Relaxed structures from a DFT study of an adlayer of iPr-amd on Co/Si-terminated CoSi(100)

They can include metastable forms and reference structures, such as a clean host or a free molecule. Learned potentials proposed many of the starting structures, and made any amorphous part.

A slab (C8Co64H17N2Si64), relaxed in rev-vdW-DF2 with the first 64 atoms held:
155
Lattice="12.4992 0 0 0 12.4992 0 0 0 25" pbc="T T F"
Co 0 2.219 6
Co 6.25 2.219 6
Co 3.125 5.344 6
Co 9.374 5.344 6
Co 0 8.469 6
Co 6.25 8.469 6
Co 3.125 11.594 6
Co 9.374 11.594 6
Si 0.983 0 6.055
Si 7.232 0 6.055
Si 4.107 3.125 6.055
Si 10.357 3.125 6.055
Si 0.983 6.25 6.055
Si 7.232 6.25 6.055
Si 4.107 9.374 6.055
Si 10.357 9.374 6.055
Si 4.687 0.58 6.874
Si 10.937 0.58 6.874
Co 2.468 1.562 6.929
Co 8.718 1.562 6.929
Si 1.562 3.704 6.874
Si 7.812 3.704 6.874
Co 5.593 4.687 6.929
Co 11.842 4.687 6.929
Si 4.687 6.829 6.874
Si 10.937 6.829 6.874
Co 2.468 7.812 6.929
Co 8.718 7.812 6.929
Si 1.562 9.954 6.874
Si 7.812 9.954 6.874
Co 5.593 10.937 6.929
Co 11.842 10.937 6.929
Co 4.687 2.468 8.21
Co 10.937 2.468 8.21
Co 1.562 5.593 8.21
Co 7.812 5.593 8.21
Co 4.687 8.718 8.21
Co 10.937 8.718 8.21
Co 1.562 11.842 8.21
Co 7.812 11.842 8.21
Si 0.58 1.562 8.264
Si 6.829 1.562 8.264
Si 3.704 4.687 8.264
Si 9.954 4.687 8.264
Si 0.58 7.812 8.264
Si 6.829 7.812 8.264
Si 3.704 10.937 8.264
Si 9.954 10.937 8.264
Co 5.344 0 9.139
Co 11.594 0 9.139
Si 3.125 0.983 9.084
Si 9.374 0.983 9.084
Co 2.219 3.125 9.139
Co 8.469 3.125 9.139
Si 0 4.107 9.084
Si 6.25 4.107 9.084
Co 5.344 6.25 9.139
Co 11.594 6.25 9.139
Si 3.125 7.232 9.084
Si 9.374 7.232 9.084
Co 2.219 9.374 9.139
Co 8.469 9.374 9.139
Si 0 10.357 9.084
Si 6.25 10.357 9.084
Co 0.015 2.217 10.428
Co 6.262 2.228 10.429
Co 3.143 5.346 10.424
Co 9.393 5.34 10.421
Co 0.012 8.464 10.426
Co 6.259 8.462 10.426
Co 3.137 11.593 10.427
Co 9.381 11.588 10.426
Si 0.984 0.003 10.492
Si 4.111 3.13 10.496
Si 10.361 3.123 10.493
Si 0.99 6.246 10.492
Si 7.235 6.248 10.481
Si 4.104 9.366 10.495
Si 10.356 9.373 10.489
Si 7.23 12.496 10.494
Si 4.694 0.574 11.306
Si 10.941 0.57 11.301
Co 2.488 1.541 11.314
Co 8.735 1.528 11.309
Si 1.573 3.698 11.304
Si 7.831 3.691 11.298
Co 5.603 4.692 11.344
Co 11.866 4.663 11.31
Si 4.701 6.814 11.329
Si 10.944 6.82 11.3
Co 2.491 7.771 11.334
Co 8.735 7.782 11.305
Si 7.813 9.942 11.3
Si 1.57 9.951 11.289
Co 5.6 10.911 11.309
Co 11.853 10.914 11.303
Co 4.734 2.494 12.618
Co 10.987 2.489 12.612
Co 1.627 5.616 12.608
Co 7.87 5.605 12.589
Co 4.702 8.715 12.609
Co 10.975 8.742 12.609
Co 1.607 11.877 12.612
Co 7.849 11.852 12.615
Si 0.611 1.549 12.845
Si 6.865 1.538 12.847
Si 3.736 4.687 12.842
Si 9.994 4.671 12.846
Si 0.604 7.801 12.795
Si 6.831 7.774 12.793
Si 9.97 10.911 12.845
Si 3.736 10.92 12.86
Co 2.216 3.079 13.412
Co 8.478 3.066 13.399
Co 11.594 6.205 13.407
Co 2.206 9.341 13.366
Co 8.44 9.307 13.406
Si 0.092 10.323 13.444
Co 5.337 12.449 13.41
Co 11.582 12.446 13.405
Si 9.472 0.939 13.472
Si 3.224 0.951 13.474
Si 6.365 4.034 13.456
Si 0.103 4.081 13.469
Si 9.474 7.188 13.463
Si 6.318 10.297 13.462
Co 5.375 6.15 13.555
Si 3.239 7.172 13.63
H 1.064 7.091 15.2
H 7.326 6.058 15.286
N 3.079 6.965 15.447
N 5.328 6.427 15.466
H 1.852 9.322 15.902
H 7.113 8.395 15.999
C 6.657 6.276 16.132
C 4.224 6.718 16.14
C 1.744 7.158 16.068
H 6.319 4.17 16.558
H 1.556 5.048 16.561
C 1.535 8.562 16.64
C 7.211 7.575 16.728
H 0.464 8.724 16.84
H 8.284 7.439 16.934
C 6.763 5.052 17.047
C 1.283 6.024 16.99
H 0.185 6.061 17.061
H 7.827 4.832 17.224
C 4.187 6.735 17.646
H 2.087 8.75 17.573
H 6.734 7.894 17.666
H 6.282 5.184 18.024
H 3.912 5.737 18.02
H 1.681 6.09 18.011
H 3.453 7.451 18.021
H 5.158 6.991 18.068

A slab (C8Co64H17N2Si64), relaxed in rev-vdW-DF2 with the first 64 atoms held:
155
Lattice="12.4992 0 0 0 12.4992 0 0 0 25" pbc="T T F"
Co 0 2.219 6
Co 6.25 2.219 6
Co 3.125 5.344 6
Co 9.374 5.344 6
Co 0 8.469 6
Co 6.25 8.469 6
Co 3.125 11.594 6
Co 9.374 11.594 6
Si 0.983 0 6.055
Si 7.232 0 6.055
Si 4.107 3.125 6.055
Si 10.357 3.125 6.055
Si 0.983 6.25 6.055
Si 7.232 6.25 6.055
Si 4.107 9.374 6.055
Si 10.357 9.374 6.055
Si 4.687 0.58 6.874
Si 10.937 0.58 6.874
Co 2.468 1.562 6.929
Co 8.718 1.562 6.929
Si 1.562 3.704 6.874
Si 7.812 3.704 6.874
Co 5.593 4.687 6.929
Co 11.842 4.687 6.929
Si 4.687 6.829 6.874
Si 10.937 6.829 6.874
Co 2.468 7.812 6.929
Co 8.718 7.812 6.929
Si 1.562 9.954 6.874
Si 7.812 9.954 6.874
Co 5.593 10.937 6.929
Co 11.842 10.937 6.929
Co 4.687 2.468 8.21
Co 10.937 2.468 8.21
Co 1.562 5.593 8.21
Co 7.812 5.593 8.21
Co 4.687 8.718 8.21
Co 10.937 8.718 8.21
Co 1.562 11.842 8.21
Co 7.812 11.842 8.21
Si 0.58 1.562 8.264
Si 6.829 1.562 8.264
Si 3.704 4.687 8.264
Si 9.954 4.687 8.264
Si 0.58 7.812 8.264
Si 6.829 7.812 8.264
Si 3.704 10.937 8.264
Si 9.954 10.937 8.264
Co 5.344 0 9.139
Co 11.594 0 9.139
Si 3.125 0.983 9.084
Si 9.374 0.983 9.084
Co 2.219 3.125 9.139
Co 8.469 3.125 9.139
Si 0 4.107 9.084
Si 6.25 4.107 9.084
Co 5.344 6.25 9.139
Co 11.594 6.25 9.139
Si 3.125 7.232 9.084
Si 9.374 7.232 9.084
Co 2.219 9.374 9.139
Co 8.469 9.374 9.139
Si 0 10.357 9.084
Si 6.25 10.357 9.084
Co 0.007 2.214 10.426
Co 6.262 2.219 10.427
Co 3.139 5.342 10.428
Co 9.387 5.353 10.429
Co 0.018 8.465 10.421
Co 6.267 8.47 10.424
Co 3.136 11.588 10.425
Co 9.384 11.587 10.426
Si 4.109 3.128 10.493
Si 10.355 3.122 10.494
Si 0.987 6.248 10.493
Si 7.236 6.255 10.497
Si 4.115 9.371 10.492
Si 10.36 9.373 10.481
Si 0.982 12.498 10.49
Si 7.229 12.491 10.494
Si 4.694 0.578 11.287
Si 10.938 0.567 11.301
Co 2.479 1.539 11.306
Co 8.726 1.536 11.309
Si 1.567 3.694 11.302
Si 7.819 3.7 11.306
Co 5.613 4.666 11.313
Co 11.859 4.654 11.309
Si 4.699 6.823 11.304
Si 10.955 6.816 11.298
Co 2.491 7.789 11.309
Co 8.727 7.817 11.346
Si 1.569 9.945 11.3
Si 7.827 9.937 11.328
Co 5.616 10.896 11.333
Co 11.86 10.906 11.305
Co 4.733 2.505 12.612
Co 10.974 2.478 12.615
Co 1.612 5.614 12.611
Co 7.858 5.618 12.619
Co 4.751 8.742 12.611
Co 10.993 8.731 12.589
Co 7.827 11.839 12.604
Co 1.601 11.867 12.61
Si 0.596 1.536 12.845
Si 3.735 4.673 12.844
Si 9.989 4.664 12.848
Si 0.619 7.797 12.845
Si 6.86 7.811 12.847
Si 3.728 10.927 12.796
Si 9.955 10.9 12.793
Si 6.862 1.548 12.858
Si 3.221 0.947 13.449
Co 2.209 3.071 13.406
Co 8.463 3.075 13.41
Co 5.34 6.204 13.412
Co 11.602 6.192 13.399
Co 2.219 9.33 13.406
Co 11.564 12.432 13.407
Co 5.333 12.47 13.358
Si 9.443 0.922 13.463
Si 0.098 4.064 13.472
Si 6.349 4.076 13.474
Si 3.226 7.205 13.466
Si 9.489 7.162 13.459
Si 0.099 10.315 13.464
Co 8.496 9.274 13.559
Si 6.358 10.296 13.62
H 4.199 10.302 15.215
H 10.465 9.279 15.269
N 6.218 10.177 15.441
N 8.462 9.612 15.462
C 9.794 9.459 16.122
C 7.384 10 16.126
C 4.884 10.306 16.082
H 4.975 12.477 16.139
H 10.166 11.603 16.16
H 4.665 8.161 16.305
H 9.519 7.323 16.406
C 10.352 10.721 16.792
C 4.636 11.646 16.781
C 4.472 9.072 16.89
H 11.444 10.609 16.885
H 3.554 11.774 16.942
C 9.886 8.191 16.975
H 3.39 9.123 17.088
H 10.94 8.003 17.231
C 7.422 10.346 17.593
H 7.613 11.425 17.702
H 9.954 10.917 17.795
H 5.134 11.739 17.755
H 9.317 8.244 17.913
H 4.979 8.974 17.86
H 8.206 9.805 18.122
H 6.471 10.129 18.082

A slab (C8Co64H17N2Si64), relaxed in rev-vdW-DF2 with the first 64 atoms held:
155
Lattice="12.4992 0 0 0 12.4992 0 0 0 25" pbc="T T F"
Co 0 2.219 6
Co 6.25 2.219 6
Co 3.125 5.344 6
Co 9.374 5.344 6
Co 0 8.469 6
Co 6.25 8.469 6
Co 3.125 11.594 6
Co 9.374 11.594 6
Si 0.983 0 6.055
Si 7.232 0 6.055
Si 4.107 3.125 6.055
Si 10.357 3.125 6.055
Si 0.983 6.25 6.055
Si 7.232 6.25 6.055
Si 4.107 9.374 6.055
Si 10.357 9.374 6.055
Si 4.687 0.58 6.874
Si 10.937 0.58 6.874
Co 2.468 1.562 6.929
Co 8.718 1.562 6.929
Si 1.562 3.704 6.874
Si 7.812 3.704 6.874
Co 5.593 4.687 6.929
Co 11.842 4.687 6.929
Si 4.687 6.829 6.874
Si 10.937 6.829 6.874
Co 2.468 7.812 6.929
Co 8.718 7.812 6.929
Si 1.562 9.954 6.874
Si 7.812 9.954 6.874
Co 5.593 10.937 6.929
Co 11.842 10.937 6.929
Co 4.687 2.468 8.21
Co 10.937 2.468 8.21
Co 1.562 5.593 8.21
Co 7.812 5.593 8.21
Co 4.687 8.718 8.21
Co 10.937 8.718 8.21
Co 1.562 11.842 8.21
Co 7.812 11.842 8.21
Si 0.58 1.562 8.264
Si 6.829 1.562 8.264
Si 3.704 4.687 8.264
Si 9.954 4.687 8.264
Si 0.58 7.812 8.264
Si 6.829 7.812 8.264
Si 3.704 10.937 8.264
Si 9.954 10.937 8.264
Co 5.344 0 9.139
Co 11.594 0 9.139
Si 3.125 0.983 9.084
Si 9.374 0.983 9.084
Co 2.219 3.125 9.139
Co 8.469 3.125 9.139
Si 0 4.107 9.084
Si 6.25 4.107 9.084
Co 5.344 6.25 9.139
Co 11.594 6.25 9.139
Si 3.125 7.232 9.084
Si 9.374 7.232 9.084
Co 2.219 9.374 9.139
Co 8.469 9.374 9.139
Si 0 10.357 9.084
Si 6.25 10.357 9.084
Co 0.018 2.215 10.421
Co 6.267 2.221 10.424
Co 3.136 5.339 10.425
Co 9.384 5.337 10.426
Co 0.007 8.464 10.426
Co 6.262 8.468 10.427
Co 3.139 11.592 10.428
Co 9.387 11.603 10.429
Si 7.236 0.006 10.497
Si 4.115 3.121 10.492
Si 10.36 3.123 10.481
Si 0.982 6.248 10.49
Si 7.229 6.241 10.494
Si 4.109 9.377 10.493
Si 10.355 9.371 10.494
Si 0.987 12.497 10.493
Si 4.699 0.574 11.303
Si 10.955 0.567 11.299
Co 2.491 1.539 11.309
Co 8.727 1.567 11.346
Si 1.569 3.696 11.3
Si 7.827 3.688 11.328
Co 5.615 4.646 11.333
Co 11.86 4.657 11.305
Si 4.695 6.827 11.288
Si 10.938 6.817 11.3
Co 2.48 7.789 11.306
Co 8.726 7.786 11.309
Si 1.567 9.944 11.302
Si 7.819 9.949 11.306
Co 5.613 10.916 11.313
Co 11.859 10.903 11.31
Co 4.751 2.491 12.609
Co 10.994 2.481 12.589
Co 1.602 5.618 12.61
Co 7.826 5.589 12.604
Co 10.974 8.727 12.615
Co 4.733 8.754 12.612
Co 1.612 11.863 12.611
Co 7.859 11.868 12.619
Si 0.619 1.547 12.845
Si 6.861 1.561 12.847
Si 3.728 4.678 12.797
Si 9.956 4.651 12.791
Si 0.597 7.786 12.845
Si 3.735 10.923 12.844
Si 9.989 10.914 12.848
Si 6.862 7.797 12.858
Co 2.219 3.08 13.406
Co 5.333 6.218 13.36
Co 11.565 6.183 13.406
Si 3.221 7.197 13.449
Co 2.209 9.32 13.406
Co 8.463 9.324 13.41
Co 11.603 12.441 13.399
Co 5.34 12.454 13.412
Si 9.49 0.914 13.461
Si 3.226 0.955 13.466
Si 0.1 4.065 13.464
Si 9.443 7.172 13.462
Si 0.098 10.314 13.472
Si 6.349 10.325 13.474
Co 8.498 3.026 13.558
Si 6.358 4.045 13.619
H 4.194 3.971 15.212
H 10.471 3.057 15.267
N 6.217 3.919 15.438
N 8.465 3.374 15.461
C 9.8 3.238 16.119
C 7.385 3.759 16.124
C 4.88 4.002 16.079
H 10.15 5.387 16.145
H 4.883 6.173 16.13
H 4.734 1.85 16.299
H 9.55 1.101 16.417
C 10.349 4.509 16.78
C 4.582 5.332 16.777
C 4.518 2.753 16.889
H 11.442 4.409 16.867
H 3.497 5.416 16.944
C 9.902 1.978 16.982
H 3.437 2.766 17.1
H 10.956 1.805 17.247
C 7.422 4.124 17.585
H 7.605 5.207 17.677
H 5.083 5.447 17.747
H 9.955 4.705 17.785
H 9.325 2.031 17.916
H 5.04 2.671 17.852
H 8.211 3.597 18.122
H 6.474 3.909 18.078

A slab (C8Co64H17N2Si64), relaxed in rev-vdW-DF2 with the first 64 atoms held:
155
Lattice="12.4992 0 0 0 12.4992 0 0 0 25" pbc="T T F"
Co 0 2.219 6
Co 6.25 2.219 6
Co 3.125 5.344 6
Co 9.374 5.344 6
Co 0 8.469 6
Co 6.25 8.469 6
Co 3.125 11.594 6
Co 9.374 11.594 6
Si 0.983 0 6.055
Si 7.232 0 6.055
Si 4.107 3.125 6.055
Si 10.357 3.125 6.055
Si 0.983 6.25 6.055
Si 7.232 6.25 6.055
Si 4.107 9.374 6.055
Si 10.357 9.374 6.055
Si 4.687 0.58 6.874
Si 10.937 0.58 6.874
Co 2.468 1.562 6.929
Co 8.718 1.562 6.929
Si 1.562 3.704 6.874
Si 7.812 3.704 6.874
Co 5.593 4.687 6.929
Co 11.842 4.687 6.929
Si 4.687 6.829 6.874
Si 10.937 6.829 6.874
Co 2.468 7.812 6.929
Co 8.718 7.812 6.929
Si 1.562 9.954 6.874
Si 7.812 9.954 6.874
Co 5.593 10.937 6.929
Co 11.842 10.937 6.929
Co 4.687 2.468 8.21
Co 10.937 2.468 8.21
Co 1.562 5.593 8.21
Co 7.812 5.593 8.21
Co 4.687 8.718 8.21
Co 10.937 8.718 8.21
Co 1.562 11.842 8.21
Co 7.812 11.842 8.21
Si 0.58 1.562 8.264
Si 6.829 1.562 8.264
Si 3.704 4.687 8.264
Si 9.954 4.687 8.264
Si 0.58 7.812 8.264
Si 6.829 7.812 8.264
Si 3.704 10.937 8.264
Si 9.954 10.937 8.264
Co 5.344 0 9.139
Co 11.594 0 9.139
Si 3.125 0.983 9.084
Si 9.374 0.983 9.084
Co 2.219 3.125 9.139
Co 8.469 3.125 9.139
Si 0 4.107 9.084
Si 6.25 4.107 9.084
Co 5.344 6.25 9.139
Co 11.594 6.25 9.139
Si 3.125 7.232 9.084
Si 9.374 7.232 9.084
Co 2.219 9.374 9.139
Co 8.469 9.374 9.139
Si 0 10.357 9.084
Si 6.25 10.357 9.084
Co 0.007 2.214 10.426
Co 6.262 2.218 10.427
Co 3.139 5.342 10.428
Co 9.387 5.353 10.429
Co 0.018 8.465 10.421
Co 6.268 8.47 10.424
Co 3.137 11.588 10.426
Co 9.384 11.587 10.426
Si 4.109 3.128 10.492
Si 10.354 3.122 10.494
Si 0.987 6.248 10.493
Si 7.236 6.255 10.496
Si 4.115 9.371 10.492
Si 10.36 9.373 10.481
Si 0.981 12.497 10.489
Si 7.229 12.491 10.495
Si 4.695 0.577 11.289
Si 10.938 0.567 11.3
Co 2.478 1.54 11.304
Co 8.725 1.536 11.309
Si 1.566 3.695 11.302
Si 7.818 3.699 11.306
Co 5.613 4.666 11.314
Co 11.859 4.653 11.309
Si 4.698 6.823 11.304
Si 10.956 6.816 11.298
Co 2.491 7.788 11.31
Co 8.728 7.817 11.344
Si 1.57 9.945 11.3
Si 7.826 9.939 11.329
Co 5.616 10.896 11.334
Co 11.859 10.907 11.305
Co 4.732 2.502 12.612
Co 10.973 2.478 12.615
Co 1.613 5.614 12.612
Co 7.858 5.618 12.618
Co 4.752 8.74 12.608
Co 10.994 8.73 12.589
Co 7.827 11.84 12.609
Co 1.601 11.867 12.609
Si 0.596 1.537 12.845
Si 3.736 4.674 12.845
Si 9.989 4.663 12.847
Si 0.62 7.796 12.846
Si 6.861 7.812 12.841
Si 3.728 10.926 12.795
Si 9.956 10.899 12.793
Si 6.861 1.546 12.86
Si 3.217 0.948 13.444
Co 2.208 3.071 13.405
Co 8.462 3.074 13.41
Co 5.341 6.204 13.412
Co 11.602 6.191 13.399
Co 2.219 9.33 13.406
Co 11.564 12.432 13.406
Co 5.331 12.466 13.366
Si 9.443 0.923 13.462
Si 0.098 4.064 13.472
Si 6.349 4.075 13.474
Si 3.228 7.205 13.469
Si 9.49 7.159 13.456
Si 0.1 10.313 13.463
Co 8.5 9.275 13.554
Si 6.364 10.297 13.63
H 4.188 10.225 15.2
H 10.452 9.196 15.284
N 6.202 10.088 15.447
N 8.452 9.551 15.465
H 4.987 12.449 15.908
H 10.224 11.528 16.002
C 9.782 9.406 16.13
C 7.348 9.838 16.139
C 4.869 10.285 16.069
H 9.461 7.297 16.55
H 4.669 8.175 16.555
C 4.668 11.689 16.645
C 10.325 10.708 16.73
H 3.598 11.855 16.847
H 11.399 10.58 16.939
C 9.898 8.181 17.041
C 4.402 9.151 16.987
H 3.303 9.193 17.057
H 10.964 7.969 17.218
C 7.309 9.845 17.646
H 5.221 11.871 17.577
H 9.844 11.022 17.667
H 9.415 8.305 18.019
H 7.032 8.845 18.012
H 4.798 9.211 18.008
H 6.575 10.56 18.026
H 8.279 10.096 18.072

A slab (C8Co64H17N2Si64), relaxed in rev-vdW-DF2 with the first 64 atoms held:
155
Lattice="12.4992 0 0 0 12.4992 0 0 0 25" pbc="T T F"
Co 0 2.219 6
Co 6.25 2.219 6
Co 3.125 5.344 6
Co 9.374 5.344 6
Co 0 8.469 6
Co 6.25 8.469 6
Co 3.125 11.594 6
Co 9.374 11.594 6
Si 0.983 0 6.055
Si 7.232 0 6.055
Si 4.107 3.125 6.055
Si 10.357 3.125 6.055
Si 0.983 6.25 6.055
Si 7.232 6.25 6.055
Si 4.107 9.374 6.055
Si 10.357 9.374 6.055
Si 4.687 0.58 6.874
Si 10.937 0.58 6.874
Co 2.468 1.562 6.929
Co 8.718 1.562 6.929
Si 1.562 3.704 6.874
Si 7.812 3.704 6.874
Co 5.593 4.687 6.929
Co 11.842 4.687 6.929
Si 4.687 6.829 6.874
Si 10.937 6.829 6.874
Co 2.468 7.812 6.929
Co 8.718 7.812 6.929
Si 1.562 9.954 6.874
Si 7.812 9.954 6.874
Co 5.593 10.937 6.929
Co 11.842 10.937 6.929
Co 4.687 2.468 8.21
Co 10.937 2.468 8.21
Co 1.562 5.593 8.21
Co 7.812 5.593 8.21
Co 4.687 8.718 8.21
Co 10.937 8.718 8.21
Co 1.562 11.842 8.21
Co 7.812 11.842 8.21
Si 0.58 1.562 8.264
Si 6.829 1.562 8.264
Si 3.704 4.687 8.264
Si 9.954 4.687 8.264
Si 0.58 7.812 8.264
Si 6.829 7.812 8.264
Si 3.704 10.937 8.264
Si 9.954 10.937 8.264
Co 5.344 0 9.139
Co 11.594 0 9.139
Si 3.125 0.983 9.084
Si 9.374 0.983 9.084
Co 2.219 3.125 9.139
Co 8.469 3.125 9.139
Si 0 4.107 9.084
Si 6.25 4.107 9.084
Co 5.344 6.25 9.139
Co 11.594 6.25 9.139
Si 3.125 7.232 9.084
Si 9.374 7.232 9.084
Co 2.219 9.374 9.139
Co 8.469 9.374 9.139
Si 0 10.357 9.084
Si 6.25 10.357 9.084
Co 0.013 2.214 10.425
Co 6.258 2.215 10.426
Co 3.136 5.338 10.427
Co 9.388 5.345 10.426
Co 0.014 8.478 10.43
Co 6.266 8.468 10.427
Co 3.138 11.589 10.425
Co 9.389 11.593 10.423
Si 4.106 3.119 10.495
Si 10.359 3.126 10.481
Si 0.983 6.244 10.489
Si 7.234 6.25 10.493
Si 4.11 9.374 10.494
Si 10.363 9.386 10.495
Si 0.981 12.486 10.498
Si 7.233 12.494 10.493
Si 4.693 0.567 11.304
Si 10.956 0.565 11.323
Co 2.482 1.525 11.312
Co 8.726 1.541 11.298
Si 1.567 3.692 11.303
Si 7.816 3.698 11.3
Co 5.609 4.656 11.313
Co 11.856 4.666 11.307
Si 4.702 6.815 11.299
Si 10.943 6.826 11.301
Co 2.492 7.776 11.307
Co 8.736 7.791 11.312
Si 1.569 9.941 11.307
Si 7.824 9.948 11.304
Co 5.615 10.911 11.315
Co 11.857 10.93 11.354
Co 4.726 2.481 12.616
Co 10.97 2.498 12.59
Co 1.608 5.612 12.61
Co 7.861 5.615 12.611
Co 4.749 8.733 12.607
Co 10.979 8.741 12.604
Co 1.601 11.828 12.619
Co 7.877 11.87 12.619
Si 0.588 1.519 12.792
Si 6.856 1.551 12.844
Si 3.728 4.655 12.846
Si 9.989 4.678 12.848
Si 0.6 7.826 12.803
Si 6.869 7.794 12.847
Si 10.002 10.917 12.842
Si 3.734 10.918 12.856
Si 9.449 0.964 13.43
Co 2.19 3.058 13.409
Co 8.464 3.082 13.407
Co 5.343 6.191 13.402
Co 11.594 6.21 13.406
Co 2.25 9.298 13.385
Co 8.468 9.331 13.412
Co 5.342 12.446 13.409
Si 3.211 0.924 13.467
Si 0.086 4.074 13.466
Si 6.349 4.066 13.475
Si 3.237 7.175 13.454
Si 9.476 7.201 13.47
Si 6.357 10.323 13.473
Co 11.602 12.421 13.538
Si 0.089 10.307 13.653
H 12.433 8.139 15.229
H 11.425 1.907 15.268
N 12.293 10.155 15.465
N 11.794 12.411 15.466
H 2.16 8.906 15.854
H 1.244 1.707 16.013
C 11.627 1.239 16.12
C 0.005 8.828 16.09
C 12.044 11.304 16.152
H 9.512 0.91 16.507
C 1.421 8.645 16.638
H 10.405 8.614 16.613
C 0.418 1.791 16.737
H 1.586 7.59 16.909
C 10.385 1.357 17.009
H 0.278 2.86 16.96
C 11.39 8.355 17.03
H 11.441 7.257 17.102
H 10.162 2.423 17.172
H 1.641 9.265 17.519
H 0.73 1.297 17.668
C 12.026 11.269 17.659
H 10.493 0.884 17.994
H 11.462 8.754 18.049
H 11.024 10.983 18.011
H 0.242 10.543 18.052
H 12.262 12.243 18.085

A slab (C16Co64H34N4Si64), relaxed in rev-vdW-DF2 with the first 64 atoms held:
182
Lattice="12.4992 0 0 0 12.4992 0 0 0 25" pbc="T T F"
Co 0 2.219 6
Co 6.25 2.219 6
Co 3.125 5.344 6
Co 9.374 5.344 6
Co 0 8.469 6
Co 6.25 8.469 6
Co 3.125 11.594 6
Co 9.374 11.594 6
Si 0.983 0 6.055
Si 7.232 0 6.055
Si 4.107 3.125 6.055
Si 10.357 3.125 6.055
Si 0.983 6.25 6.055
Si 7.232 6.25 6.055
Si 4.107 9.374 6.055
Si 10.357 9.374 6.055
Si 4.687 0.58 6.874
Si 10.937 0.58 6.874
Co 2.468 1.562 6.929
Co 8.718 1.562 6.929
Si 1.562 3.704 6.874
Si 7.812 3.704 6.874
Co 5.593 4.687 6.929
Co 11.842 4.687 6.929
Si 4.687 6.829 6.874
Si 10.937 6.829 6.874
Co 2.468 7.812 6.929
Co 8.718 7.812 6.929
Si 1.562 9.954 6.874
Si 7.812 9.954 6.874
Co 5.593 10.937 6.929
Co 11.842 10.937 6.929
Co 4.687 2.468 8.21
Co 10.937 2.468 8.21
Co 1.562 5.593 8.21
Co 7.812 5.593 8.21
Co 4.687 8.718 8.21
Co 10.937 8.718 8.21
Co 1.562 11.842 8.21
Co 7.812 11.842 8.21
Si 0.58 1.562 8.264
Si 6.829 1.562 8.264
Si 3.704 4.687 8.264
Si 9.954 4.687 8.264
Si 0.58 7.812 8.264
Si 6.829 7.812 8.264
Si 3.704 10.937 8.264
Si 9.954 10.937 8.264
Co 5.344 0 9.139
Co 11.594 0 9.139
Si 3.125 0.983 9.084
Si 9.374 0.983 9.084
Co 2.219 3.125 9.139
Co 8.469 3.125 9.139
Si 0 4.107 9.084
Si 6.25 4.107 9.084
Co 5.344 6.25 9.139
Co 11.594 6.25 9.139
Si 3.125 7.232 9.084
Si 9.374 7.232 9.084
Co 2.219 9.374 9.139
Co 8.469 9.374 9.139
Si 0 10.357 9.084
Si 6.25 10.357 9.084
Co 0.013 2.213 10.42
Co 6.264 2.224 10.429
Co 3.136 5.339 10.427
Co 9.388 5.346 10.424
Co 0.013 8.463 10.42
Co 6.264 8.473 10.429
Co 3.136 11.589 10.427
Co 9.388 11.596 10.424
Si 0.984 -0.001 10.49
Si 4.117 3.124 10.5
Si 10.356 3.12 10.482
Si 0.984 6.249 10.49
Si 7.232 6.247 10.49
Si 4.117 9.374 10.5
Si 10.356 9.369 10.482
Si 7.231 12.496 10.491
Si 4.694 0.59 11.29
Si 10.952 0.558 11.293
Co 2.484 1.548 11.3
Co 8.718 1.561 11.338
Si 1.562 3.697 11.301
Si 7.834 3.685 11.331
Co 11.858 4.646 11.302
Co 5.619 4.651 11.343
Si 4.694 6.839 11.29
Si 10.951 6.807 11.293
Co 2.484 7.798 11.3
Co 8.718 7.81 11.338
Si 1.562 9.946 11.301
Si 7.833 9.935 11.332
Co 5.619 10.9 11.343
Co 11.858 10.896 11.302
Co 4.759 2.52 12.641
Co 10.983 2.462 12.589
Co 1.599 5.623 12.611
Co 7.832 5.59 12.594
Co 10.983 8.712 12.589
Co 4.758 8.77 12.64
Co 7.832 11.84 12.595
Co 1.599 11.873 12.611
Si 9.963 4.628 12.82
Si 3.714 4.671 12.78
Si 3.714 10.921 12.78
Si 9.963 10.878 12.819
Si 0.604 1.541 12.854
Si 6.86 1.552 12.862
Si 0.604 7.791 12.854
Si 6.86 7.802 12.861
Si 9.462 0.863 13.433
Si 3.21 0.972 13.439
Co 2.205 3.085 13.414
Co 5.314 6.217 13.355
Co 11.58 6.17 13.397
Si 9.462 7.113 13.434
Si 3.21 7.221 13.438
Co 2.205 9.334 13.414
Co 11.58 12.42 13.396
Co 5.315 12.467 13.355
Si 0.092 4.058 13.465
Si 0.092 10.307 13.465
Co 8.512 2.99 13.562
Si 6.423 4.062 13.622
Co 8.511 9.241 13.562
Si 6.422 10.311 13.623
H 4.793 5.403 15.105
H 4.777 11.63 15.114
H 10.434 2.625 15.336
H 10.44 8.893 15.331
N 8.495 3.234 15.489
N 6.373 4.154 15.454
N 8.495 9.484 15.489
N 6.369 10.395 15.456
H 3.844 3.363 16.007
C 5.283 4.982 16.028
H 3.845 9.573 15.996
C 5.268 11.206 16.034
C 9.753 2.819 16.177
C 7.466 3.74 16.151
C 9.76 9.082 16.174
C 7.464 9.984 16.151
H 9.144 0.736 16.26
H 6.588 6.699 16.344
H 9.17 6.994 16.265
H 6.551 0.437 16.368
H 10.47 4.854 16.396
H 10.462 11.123 16.381
C 4.177 4.161 16.689
C 4.171 10.367 16.687
H 4.847 0.668 16.81
C 5.713 6.225 16.817
H 4.888 6.955 16.789
C 5.681 12.448 16.834
C 9.631 1.48 16.911
H 3.313 4.809 16.907
C 9.655 7.744 16.912
H 3.301 11.003 16.914
C 10.455 3.921 16.979
C 10.453 10.193 16.97
H 11.501 3.617 17.141
H 10.667 7.378 17.144
H 11.501 9.898 17.135
H 10.638 1.104 17.151
H 4.497 3.696 17.634
H 4.499 9.894 17.626
C 7.462 3.89 17.652
C 7.46 10.131 17.654
H 9.061 1.533 17.851
H 7.867 4.869 17.948
H 5.938 6.019 17.872
H 9.092 7.793 17.856
H 5.905 12.236 17.889
H 6.445 3.811 18.047
H 10.013 4.124 17.964
H 6.444 10.037 18.049
H 10.008 10.4 17.953
H 7.852 11.114 17.951
H 8.07 3.119 18.128
H 8.078 9.367 18.126
